Relaxed structures: I4/mcm Hf2Ge(112) on Fm-3m Ag(111)

2 cells of Hf2Ge(112) on 13 of Ag(111), with [1-31] along [3-41]; the film is strained by −2.6% and −3.1% in the plane and +1.8% along its normal. The learned potential PET-MAD placed the film on the substrate, for up to three pairs of terminations. DFT then relaxed up to 6 Å on each side of the interface, with the rest of the substrate held and the rest of the film rigid, and the same atoms of each slab alone.

The interface (65 Ag, 24 Ge and 48 Hf atoms), relaxed in r2SCAN+rVV10:
137
Lattice="-2.8869 10.0004 0 -7.2172 -7.5003 0 0 0 38.4" pbc="T T F"
Ag -7.216 -5.835 7.105
Ag -5.772 -3.334 7.105
Ag -7.216 -0.834 7.105
Ag -4.329 -0.834 7.105
Ag -1.442 -0.834 7.105
Ag -8.659 1.666 7.105
Ag -5.772 1.666 7.105
Ag -2.886 1.666 7.105
Ag -7.216 4.166 7.105
Ag -4.329 4.166 7.105
Ag -1.442 4.166 7.105
Ag -5.772 6.666 7.105
Ag -2.886 6.666 7.105
Ag -5.773 -5.004 9.464
Ag -7.216 -2.504 9.464
Ag -4.329 -2.504 9.464
Ag -8.659 -0.004 9.464
Ag -5.773 -0.004 9.464
Ag -2.886 -0.004 9.464
Ag -7.216 2.496 9.464
Ag -4.329 2.496 9.464
Ag -1.442 2.496 9.464
Ag -5.773 4.996 9.464
Ag -2.886 4.996 9.464
Ag -4.329 7.497 9.464
Ag -2.886 9.997 9.464
Ag -7.217 -4.167 11.814
Ag -4.33 -4.167 11.814
Ag -8.661 -1.667 11.814
Ag -5.774 -1.667 11.814
Ag -2.887 -1.667 11.814
Ag -7.217 0.833 11.814
Ag -4.33 0.833 11.814
Ag -1.443 0.833 11.814
Ag -8.661 3.334 11.814
Ag -5.774 3.334 11.814
Ag -2.887 3.334 11.814
Ag -4.33 5.834 11.814
Ag -2.887 8.334 11.814
Ag -2.785 1.612 14.049
Ag -5.737 -3.338 14.117
Ag -5.88 1.604 14.089
Ag -8.7 1.729 14.137
Ag -4.33 4.226 14.079
Ag -7.194 -5.743 14.218
Ag -1.43 -0.855 14.233
Ag -7.236 -0.845 14.237
Ag -7.256 4.16 14.223
Ag -1.473 4.211 14.203
Ag -2.92 6.65 14.191
Ag -5.752 6.675 14.168
Ag -4.344 -0.808 14.288
Ag -4.327 2.412 16.049
Ag -7.073 -2.616 16.443
Ag -8.845 0.141 16.395
Ag -7.214 -7.272 16.549
Ag -4.273 -2.717 16.494
Ag -5.784 4.827 16.478
Ag -2.82 0.09 16.582
Ag -7.167 2.319 16.634
Ag -1.548 2.643 16.564
Ag -4.435 7.562 16.689
Ag -5.716 -0.107 16.921
Ag -3.003 5.008 16.946
Ag -5.646 -5.122 17.552
Hf -7.9 -1.081 18.671
Hf -4.295 2.714 18.662
Ge -3.243 7.067 19.019
Ge -7.239 -3.618 19.056
Ge -3.619 0.153 19.074
Ge -6.847 3.36 19.076
Hf -4.908 -2.232 19.183
Hf -1.25 1.458 19.188
Hf -9.178 1.943 19.15
Hf -5.618 5.76 19.184
Hf -6.209 0.745 19.961
Hf -2.59 4.477 19.977
Hf -5.546 -5.086 20.706
Hf -1.94 -1.353 20.655
Hf -6.909 -2.054 21.491
Ge -4.499 -0.749 21.498
Hf -8.951 -0.084 21.477
Hf -3.305 1.705 21.486
Ge -7.762 2.384 21.506
Ge -0.886 2.981 21.503
Hf -5.346 3.68 21.488
Ge -4.146 6.133 21.503
Hf -3.859 -3.322 22.177
Hf -0.257 0.413 22.169
Hf -6.059 0.883 23.104
Hf -2.45 4.63 23.101
Hf -6.592 -4.143 23.814
Ge -5.405 -1.674 23.811
Hf -2.983 -0.392 23.814
Ge -8.639 1.436 23.813
Ge -1.797 2.076 23.811
Hf -7.452 3.902 23.81
Ge -5.031 5.186 23.813
Hf -3.843 7.652 23.81
Hf -7.99 -1.124 24.553
Hf -4.381 2.626 24.553
Hf -7.295 -6.9 25.401
Hf -3.687 -3.15 25.401
Ge -6.266 -2.597 26.143
Hf -5.078 -0.131 26.14
Ge -9.527 0.543 26.14
Ge -2.657 1.153 26.143
Hf -7.105 1.824 26.143
Hf -1.47 3.619 26.14
Ge -5.919 4.293 26.14
Hf -3.496 5.574 26.143
Hf -5.618 -5.156 26.834
Hf -2.009 -1.405 26.834
Hf -7.802 -0.927 27.773
Hf -4.194 2.823 27.773
Ge -7.197 -3.502 28.435
Ge -3.588 0.248 28.435
Ge -6.79 3.327 28.436
Ge -3.181 7.077 28.436
Hf -4.745 -2.219 28.479
Hf -1.136 1.531 28.479
Hf -9.209 2.074 28.479
Hf -5.601 5.824 28.479
Hf -6.12 0.82 29.396
Hf -2.511 4.57 29.396
Hf -5.429 -4.961 29.938
Hf -1.821 -1.211 29.938
Hf -6.731 -2.019 30.712
Hf -8.928 0.098 30.709
Hf -3.123 1.731 30.712
Hf -5.319 3.848 30.709
Ge -8.037 -4.398 30.997
Ge -4.428 -0.648 30.997
Ge -7.644 2.451 30.997
Ge -4.035 6.201 30.997
Hf -7.294 -6.905 31.329
Hf -3.686 -3.155 31.329

The strained slab of I4/mcm Hf2Ge(112) alone (24 Ge and 48 Hf atoms), relaxed in r2SCAN+rVV10:
72
Lattice="-2.8869 10.0004 0 -7.2172 -7.5003 0 0 0 25.92" pbc="T T F"
Hf -7.908 -1.031 6.671
Hf -4.299 2.72 6.671
Ge -7.197 -3.587 6.823
Ge -3.588 0.163 6.823
Ge -6.879 3.336 6.847
Ge -3.27 7.085 6.847
Hf -4.888 -2.196 7.245
Hf -1.28 1.554 7.245
Hf -9.202 1.952 7.244
Hf -5.593 5.702 7.244
Hf -6.167 0.784 7.95
Hf -2.558 4.534 7.95
Hf -5.564 -5.089 8.528
Hf -1.956 -1.339 8.528
Hf -6.921 -2.04 9.44
Hf -8.962 -0.077 9.443
Hf -3.313 1.71 9.44
Hf -5.354 3.673 9.443
Ge -4.487 -0.744 9.505
Ge -7.764 2.406 9.508
Ge -0.878 3.006 9.505
Ge -4.155 6.156 9.508
Hf -3.885 -3.336 10.143
Hf -0.276 0.414 10.143
Hf -6.064 0.893 11.089
Hf -2.455 4.643 11.089
Hf -6.599 -4.133 11.794
Ge -5.412 -1.664 11.791
Hf -2.99 -0.383 11.794
Ge -8.646 1.446 11.793
Ge -1.803 2.086 11.791
Hf -7.458 3.912 11.79
Ge -5.038 5.196 11.793
Hf -3.85 7.662 11.79
Hf -7.997 -1.114 12.533
Hf -4.388 2.636 12.533
Hf -7.302 -6.89 13.381
Hf -3.693 -3.14 13.381
Ge -6.273 -2.587 14.123
Hf -5.085 -0.122 14.12
Ge -9.534 0.553 14.12
Ge -2.664 1.163 14.123
Hf -7.112 1.834 14.123
Hf -1.476 3.629 14.12
Ge -5.925 4.303 14.12
Hf -3.503 5.584 14.123
Hf -5.624 -5.146 14.814
Hf -2.016 -1.396 14.814
Hf -7.809 -0.917 15.753
Hf -4.2 2.833 15.753
Ge -7.204 -3.493 16.415
Ge -3.595 0.258 16.415
Ge -6.796 3.337 16.416
Ge -3.188 7.087 16.416
Hf -4.751 -2.21 16.459
Hf -1.143 1.54 16.459
Hf -9.216 2.083 16.459
Hf -5.607 5.833 16.459
Hf -6.127 0.829 17.376
Hf -2.518 4.58 17.376
Hf -5.436 -4.951 17.918
Hf -1.828 -1.201 17.918
Hf -6.738 -2.01 18.692
Hf -8.935 0.108 18.689
Hf -3.13 1.741 18.692
Hf -5.326 3.858 18.689
Ge -8.044 -4.388 18.977
Ge -4.435 -0.638 18.977
Ge -7.651 2.461 18.977
Ge -4.042 6.211 18.977
Hf -7.301 -6.896 19.309
Hf -3.692 -3.145 19.309

The interface (65 Ag, 24 Ge and 48 Hf atoms), relaxed in r2SCAN+rVV10:
137
Lattice="-2.8869 10.0004 0 -7.2172 -7.5003 0 0 0 38.4" pbc="T T F"
Ag -7.216 -5.835 7.05
Ag -5.772 -3.334 7.05
Ag -7.216 -0.834 7.05
Ag -4.329 -0.834 7.05
Ag -1.442 -0.834 7.05
Ag -8.659 1.666 7.05
Ag -5.772 1.666 7.05
Ag -2.886 1.666 7.05
Ag -7.216 4.166 7.05
Ag -4.329 4.166 7.05
Ag -1.442 4.166 7.05
Ag -5.772 6.666 7.05
Ag -2.886 6.666 7.05
Ag -5.773 -5.004 9.409
Ag -7.216 -2.504 9.409
Ag -4.329 -2.504 9.409
Ag -8.659 -0.004 9.409
Ag -5.773 -0.004 9.409
Ag -2.886 -0.004 9.409
Ag -7.216 2.496 9.409
Ag -4.329 2.496 9.409
Ag -1.442 2.496 9.409
Ag -5.773 4.996 9.409
Ag -2.886 4.996 9.409
Ag -4.329 7.497 9.409
Ag -2.886 9.997 9.409
Ag -7.217 -4.167 11.759
Ag -4.33 -4.167 11.759
Ag -8.661 -1.667 11.759
Ag -5.774 -1.667 11.759
Ag -2.887 -1.667 11.759
Ag -7.217 0.833 11.759
Ag -4.33 0.833 11.759
Ag -1.443 0.833 11.759
Ag -8.661 3.334 11.759
Ag -5.774 3.334 11.759
Ag -2.887 3.334 11.759
Ag -4.33 5.834 11.759
Ag -2.887 8.334 11.759
Ag -5.756 -3.129 13.935
Ag -2.92 1.47 14.027
Ag -7.156 4.054 13.984
Ag -4.327 4.231 13.973
Ag -2.736 6.615 14.026
Ag -5.875 6.691 14.039
Ag -7.409 -6.14 14.105
Ag -7.138 -0.703 14.131
Ag -8.587 1.664 14.312
Ag -1.366 4.06 14.4
Ag -5.682 1.682 14.649
Ag -4.27 -0.863 14.807
Ag -1.342 -1.167 14.877
Ag -5.85 -4.897 15.813
Ag -3.51 3.015 16.173
Ag -4.315 6.146 16.171
Ag -6.769 -2.218 16.398
Ag -6.001 4.031 16.519
Ag -8.949 -0.124 16.583
Ag -2.391 0.629 16.715
Ag -3.958 -3.07 16.873
Ag -9.662 2.653 16.889
Ag -0.907 2.917 17.339
Ag -6.86 1.484 17.365
Ag -4.909 -0.439 17.56
Ag -2.614 4.945 17.794
Hf -4.374 8.29 18.022
Hf -8.088 4.585 18.305
Hf -7.391 -1.248 19.008
Hf -3.789 2.431 18.951
Ge -3.113 -0.08 19.499
Ge -6.318 3.012 19.52
Ge -6.788 -3.777 19.599
Hf -5.162 5.468 19.568
Ge -2.729 6.801 19.569
Hf -4.373 -2.546 19.713
Hf -0.734 1.175 19.689
Hf -8.773 1.711 19.693
Hf -5.709 0.468 20.479
Hf -2.121 4.198 20.526
Hf -7.92 4.653 21.226
Hf -4.335 8.407 21.155
Hf -2.829 1.427 21.931
Hf -4.86 3.391 21.932
Ge -7.604 -4.798 21.996
Hf -6.441 -2.311 21.979
Ge -4.003 -1.04 21.994
Hf -8.471 -0.362 21.96
Ge -7.281 2.114 22
Ge -3.697 5.872 21.968
Hf -9.877 2.639 22.714
Hf -6.257 6.402 22.722
Hf -5.568 0.616 23.571
Hf -1.966 4.366 23.568
Hf -6.108 -4.414 24.312
Ge -4.922 -1.946 24.309
Hf -2.5 -0.664 24.312
Ge -8.156 1.165 24.312
Ge -1.313 1.805 24.309
Hf -6.968 3.631 24.309
Ge -4.547 4.915 24.312
Hf -3.359 7.381 24.309
Hf -7.506 -1.395 25.051
Hf -3.898 2.355 25.051
Hf -9.698 2.829 25.899
Hf -6.09 6.579 25.899
Ge -5.792 -2.869 26.628
Hf -4.602 -0.401 26.624
Ge -9.046 0.259 26.625
Ge -2.184 0.881 26.628
Hf -6.62 1.54 26.624
Hf -0.993 3.349 26.624
Ge -5.437 4.009 26.625
Hf -3.011 5.291 26.624
Hf -8.028 4.567 27.38
Hf -4.419 8.317 27.38
Hf -7.325 -1.206 28.257
Hf -3.716 2.545 28.257
Hf -4.264 -2.497 28.929
Hf -0.655 1.253 28.929
Hf -8.729 1.797 28.925
Hf -5.121 5.547 28.925
Ge -6.71 -3.779 28.956
Ge -3.101 -0.029 28.956
Ge -6.312 3.058 28.953
Ge -2.703 6.808 28.953
Hf -5.638 0.548 29.855
Hf -2.03 4.298 29.855
Hf -7.877 4.719 30.491
Hf -4.269 8.469 30.491
Hf -6.246 -2.209 31.164
Hf -8.365 -0.167 31.156
Hf -2.638 1.541 31.164
Hf -4.757 3.583 31.156
Ge -7.471 -4.668 31.383
Ge -3.863 -0.917 31.383
Ge -7.17 2.263 31.376
Ge -3.562 6.013 31.376

The strained slab of I4/mcm Hf2Ge(112) alone (24 Ge and 48 Hf atoms), relaxed in r2SCAN+rVV10:
72
Lattice="-2.8869 10.0004 0 -7.2172 -7.5003 0 0 0 26.88" pbc="T T F"
Hf -8.062 4.547 6.852
Hf -4.453 8.298 6.852
Hf -7.342 -1.213 7.778
Hf -3.734 2.537 7.778
Ge -6.798 -3.763 7.985
Ge -3.189 -0.013 7.983
Ge -6.309 2.989 7.983
Ge -2.7 6.739 7.981
Hf -4.336 -2.542 8.356
Hf -0.728 1.208 8.356
Hf -8.798 1.745 8.357
Hf -5.189 5.495 8.357
Hf -5.659 0.542 9.16
Hf -2.051 4.292 9.16
Hf -7.931 4.68 9.788
Hf -4.322 8.43 9.788
Ge -7.601 -4.774 10.648
Hf -6.432 -2.307 10.569
Ge -3.993 -1.024 10.648
Hf -8.477 -0.343 10.569
Hf -2.823 1.443 10.569
Ge -7.291 2.145 10.647
Hf -4.868 3.407 10.569
Ge -3.682 5.896 10.647
Hf -9.879 2.658 11.353
Hf -6.27 6.408 11.352
Hf -5.574 0.63 12.236
Hf -1.965 4.38 12.236
Hf -6.108 -4.396 12.955
Ge -4.922 -1.927 12.952
Hf -2.5 -0.645 12.955
Ge -8.156 1.184 12.954
Ge -1.313 1.824 12.952
Hf -6.968 3.65 12.951
Ge -4.547 4.934 12.954
Hf -3.36 7.4 12.951
Hf -7.506 -1.377 13.694
Hf -3.898 2.374 13.694
Hf -9.698 2.848 14.542
Hf -6.09 6.598 14.542
Ge -5.792 -2.85 15.271
Hf -4.602 -0.382 15.267
Ge -9.046 0.278 15.268
Ge -2.184 0.9 15.271
Hf -6.62 1.559 15.267
Hf -0.993 3.368 15.267
Ge -5.437 4.028 15.268
Hf -3.011 5.31 15.267
Hf -8.028 4.586 16.023
Hf -4.419 8.336 16.023
Hf -7.325 -1.187 16.9
Hf -3.716 2.563 16.9
Ge -6.71 -3.76 17.599
Hf -4.264 -2.478 17.572
Ge -3.101 -0.01 17.599
Hf -0.655 1.272 17.572
Hf -8.729 1.815 17.567
Ge -6.312 3.076 17.595
Hf -5.121 5.566 17.567
Ge -2.703 6.827 17.595
Hf -5.638 0.567 18.498
Hf -2.03 4.317 18.498
Hf -7.877 4.738 19.134
Hf -4.269 8.488 19.134
Hf -6.247 -2.19 19.807
Hf -8.366 -0.149 19.799
Hf -2.638 1.56 19.807
Hf -4.757 3.602 19.799
Ge -7.472 -4.649 20.026
Ge -3.863 -0.899 20.026
Ge -7.171 2.282 20.019
Ge -3.562 6.032 20.019

The interface (65 Ag, 24 Ge and 48 Hf atoms), relaxed in r2SCAN+rVV10:
137
Lattice="-2.8869 10.0004 0 -7.2172 -7.5003 0 0 0 38.4" pbc="T T F"
Ag -7.216 -5.835 6.803
Ag -5.772 -3.334 6.803
Ag -7.216 -0.834 6.803
Ag -4.329 -0.834 6.803
Ag -1.442 -0.834 6.803
Ag -8.659 1.666 6.803
Ag -5.772 1.666 6.803
Ag -2.886 1.666 6.803
Ag -7.216 4.166 6.803
Ag -4.329 4.166 6.803
Ag -1.442 4.166 6.803
Ag -5.772 6.666 6.803
Ag -2.886 6.666 6.803
Ag -5.773 -5.004 9.162
Ag -7.216 -2.504 9.162
Ag -4.329 -2.504 9.162
Ag -8.659 -0.004 9.162
Ag -5.773 -0.004 9.162
Ag -2.886 -0.004 9.162
Ag -7.216 2.496 9.162
Ag -4.329 2.496 9.162
Ag -1.442 2.496 9.162
Ag -5.773 4.996 9.162
Ag -2.886 4.996 9.162
Ag -4.329 7.497 9.162
Ag -2.886 9.997 9.162
Ag -7.217 -4.167 11.512
Ag -4.33 -4.167 11.512
Ag -8.661 -1.667 11.512
Ag -5.774 -1.667 11.512
Ag -2.887 -1.667 11.512
Ag -7.217 0.833 11.512
Ag -4.33 0.833 11.512
Ag -1.443 0.833 11.512
Ag -8.661 3.334 11.512
Ag -5.774 3.334 11.512
Ag -2.887 3.334 11.512
Ag -4.33 5.834 11.512
Ag -2.887 8.334 11.512
Ag -7.183 -0.912 13.791
Ag -4.305 4.235 13.792
Ag -5.752 6.767 13.783
Ag -7.17 -5.785 13.931
Ag -5.669 -3.384 13.864
Ag -4.29 -0.836 13.873
Ag -1.425 -0.743 13.883
Ag -8.671 1.647 13.934
Ag -5.811 1.613 13.861
Ag -2.923 1.682 13.855
Ag -7.186 4.109 13.911
Ag -1.457 4.183 13.899
Ag -2.916 6.671 13.859
Ag -4.504 2.727 16.048
Ag -5.709 5.285 16.023
Ag -8.596 -0.336 16.089
Ag -5.807 -0.183 16.12
Ag -7.019 -2.798 16.152
Ag -1.57 2.472 16.169
Ag -4.296 7.69 16.167
Ag -2.99 0.073 16.342
Ag -0.051 0.054 16.346
Ag -5.554 -5.098 16.407
Ag -7.214 2.235 16.381
Ag -2.977 5.036 17.076
Ag -4.377 -2.762 17.927
Ge -4.911 -0.256 18.507
Ge -8.535 2.952 18.499
Ge -1.36 3.477 18.54
Ge -4.765 6.623 18.463
Hf -7.36 -1.505 18.612
Hf -3.714 2.222 18.628
Hf -5.942 4.166 18.584
Hf -2.316 7.971 18.597
Hf -2.233 -0.616 19.203
Hf -6.043 -4.5 19.34
Hf -6.701 1.282 19.997
Hf -3.125 5.042 20.12
Ge -7.753 -3.019 20.882
Hf -5.318 -1.745 20.917
Ge -4.104 0.676 20.853
Hf -9.787 2.529 20.949
Ge -7.391 3.811 20.878
Hf -6.177 6.261 20.902
Ge -3.802 7.588 20.87
Hf -1.711 2.024 20.956
Hf -8.393 -0.451 21.55
Hf -4.788 3.261 21.56
Hf -6.188 -4.673 22.462
Hf -2.577 -0.927 22.456
Ge -6.856 -2.112 23.205
Hf -5.645 0.341 23.192
Ge -3.244 1.63 23.213
Hf -7.679 2.287 23.203
Hf -2.048 4.099 23.204
Ge -6.488 4.746 23.196
Hf -4.08 6.042 23.197
Ge -2.882 8.5 23.212
Hf -4.246 -2.665 23.946
Hf -0.637 1.085 23.946
Hf -8.551 -0.637 24.794
Hf -4.942 3.113 24.794
Hf -7.157 -3.663 25.536
Ge -5.97 -1.193 25.533
Hf -3.549 0.088 25.536
Ge -9.202 1.919 25.536
Ge -2.362 2.557 25.533
Hf -8.012 4.388 25.533
Ge -5.594 5.669 25.536
Hf -4.404 8.138 25.533
Hf -6.617 1.373 26.237
Hf -3.009 5.123 26.237
Hf -4.44 -2.865 27.114
Hf -0.831 0.885 27.114
Ge -5.05 -0.303 27.828
Ge -8.349 2.873 27.828
Ge -1.442 3.447 27.828
Ge -4.741 6.623 27.828
Hf -7.495 -1.581 27.896
Hf -3.886 2.169 27.896
Hf -5.922 4.128 27.895
Hf -2.314 7.878 27.895
Hf -6.105 -4.595 28.681
Hf -2.497 -0.845 28.681
Hf -6.768 1.217 29.312
Hf -3.16 4.967 29.312
Hf -5.431 -1.834 30.132
Hf -1.822 1.916 30.132
Hf -9.864 2.431 30.129
Hf -6.255 6.181 30.129
Ge -7.883 -3.082 30.432
Ge -4.274 0.668 30.432
Ge -7.409 3.687 30.434
Ge -3.801 7.438 30.434
Hf -8.442 -0.528 30.75
Hf -4.833 3.223 30.75
Hf -6.176 -4.665 31.633
Hf -2.568 -0.914 31.633

The strained slab of I4/mcm Hf2Ge(112) alone (24 Ge and 48 Hf atoms), relaxed in r2SCAN+rVV10:
72
Lattice="-2.8869 10.0004 0 -7.2172 -7.5003 0 0 0 26.88" pbc="T T F"
Ge -8.297 2.997 6.843
Ge -4.689 6.748 6.843
Ge -4.915 -0.214 6.857
Ge -1.307 3.537 6.856
Hf -7.333 -1.495 7.073
Hf -9.47 0.525 7.051
Hf -3.724 2.255 7.073
Hf -5.861 4.275 7.051
Hf -5.965 -4.447 7.725
Hf -2.356 -0.696 7.725
Hf -6.686 1.311 8.401
Hf -3.077 5.061 8.401
Ge -7.761 -3.046 9.26
Hf -5.324 -1.737 9.308
Ge -4.152 0.704 9.26
Hf -1.715 2.013 9.308
Hf -9.777 2.548 9.294
Ge -7.378 3.815 9.261
Hf -6.168 6.298 9.294
Ge -3.77 7.565 9.261
Hf -8.371 -0.452 9.949
Hf -4.763 3.298 9.949
Hf -6.178 -4.67 10.834
Hf -2.569 -0.92 10.834
Ge -6.845 -2.109 11.603
Hf -5.645 0.355 11.601
Ge -3.236 1.641 11.603
Hf -7.669 2.307 11.598
Hf -2.036 4.105 11.601
Ge -6.476 4.767 11.594
Hf -4.06 6.057 11.598
Ge -2.868 8.517 11.594
Hf -4.24 -2.658 12.339
Hf -0.632 1.092 12.339
Hf -8.546 -0.63 13.187
Hf -4.937 3.12 13.187
Hf -7.152 -3.655 13.93
Ge -5.965 -1.186 13.926
Hf -3.543 0.095 13.93
Ge -9.197 1.926 13.929
Ge -2.356 2.564 13.926
Hf -8.007 4.395 13.926
Ge -5.589 5.676 13.929
Hf -4.398 8.145 13.926
Hf -6.612 1.38 14.63
Hf -3.003 5.13 14.63
Hf -4.434 -2.858 15.507
Hf -0.826 0.892 15.507
Ge -5.045 -0.296 16.221
Ge -8.344 2.88 16.222
Ge -1.436 3.454 16.221
Ge -4.735 6.63 16.222
Hf -7.49 -1.574 16.289
Hf -3.881 2.176 16.289
Hf -5.917 4.135 16.288
Hf -2.308 7.885 16.288
Hf -6.1 -4.588 17.075
Hf -2.491 -0.837 17.075
Hf -6.763 1.224 17.705
Hf -3.154 4.974 17.705
Hf -5.425 -1.827 18.525
Hf -1.817 1.923 18.525
Hf -9.859 2.438 18.522
Hf -6.25 6.188 18.522
Ge -7.877 -3.075 18.826
Ge -4.269 0.675 18.826
Ge -7.404 3.694 18.828
Ge -3.795 7.445 18.828
Hf -8.436 -0.521 19.144
Hf -4.828 3.23 19.144
Hf -6.171 -4.657 20.026
Hf -2.562 -0.907 20.026
